Crystal record: Ag4Zn2TiGeTe8 (C2)

Ag4Zn2TiGeTe8 was modelled from Ag2ZnGeSe4 (I-4; itself a constructed crystal) by replacing 50% of the Ge by Ti in an ordered pattern, then replacing Se by Te.

r2SCAN: meta-GGA DFT (VASP), gave the structure
HSE06: hybrid DFT (VASP), at the r2SCAN geometry

Computing times, on virtual CPUs of a shared AMD EPYC server
Method | k-points | One run
r2SCAN (VASP) | 4×4×3 | not given
r2SCAN (GPAW) | 4×4×3 | 33 min on 8 CPUs
MGGAC (VASP) | 4×4×3 | not given
mBJ (VASP) | 4×4×3 | not given
LC-ωPBE (VASP) | 2×2×2 | not given
HSE06 (VASP) | 2×2×2 | not given
One run is the wall time to compute the 16-atom cell from scratch, at fixed geometry with those k-points, plus any analysis of its bands, orbitals and charges, which differs between methods.

Spin-orbit coupling is left out of the properties listed below, though the crystal holds Te.

The crystal is monoclinic (C2). Its primitive cell in extended XYZ format, in Å:
16
Lattice="-3.1747 -3.1754 -6.0722 -3.1747 -3.1754 6.0722 -6.3512 6.3525 0" pbc="T T T"
Zn -9.459 3.148 0.004
Zn -3.242 3.205 0.004
Ti -6.35 -3.175 2.995
Ge -9.525 0.001 -3.012
Te -7.883 1.684 1.536
Te -4.793 -1.433 -4.569
Te -10.991 1.561 -1.486
Te -4.611 1.58 -1.554
Te -4.732 -1.742 1.503
Te -7.993 1.494 -4.536
Te -1.739 -1.579 -1.554
Te -8.06 -1.558 -1.486
Ag -0.051 -0.008 -0.003
Ag -6.299 0.009 -0.003
Ag -9.525 0.001 3.031
Ag -6.35 -3.175 -3.012

Property | Method and value
Band gap (eV) | r2SCAN gives 0.80, HSE06 gives 1.31
Formation energy (eV/atom) | r2SCAN gives −0.318
Volume per atom (Å³) | r2SCAN gives 30.61
Harmonic-mean electron mass (m_e) | r2SCAN gives 0.177

In r2SCAN the gap is direct; the valence edge is mainly Te p and Ag d. LC-ωPBE typically makes a semiconductor's gap 4.5 eV too wide. The hybrid LC-ωPBE in the program VASP disagrees on the band gap, giving 5.77 eV. LDA+U in the program VASP disagrees on the band gap, giving 0.44 eV.

At 0 K, the machine-learned potential SevenNet-0 finds no imaginary vibration in a supercell of 64 atoms.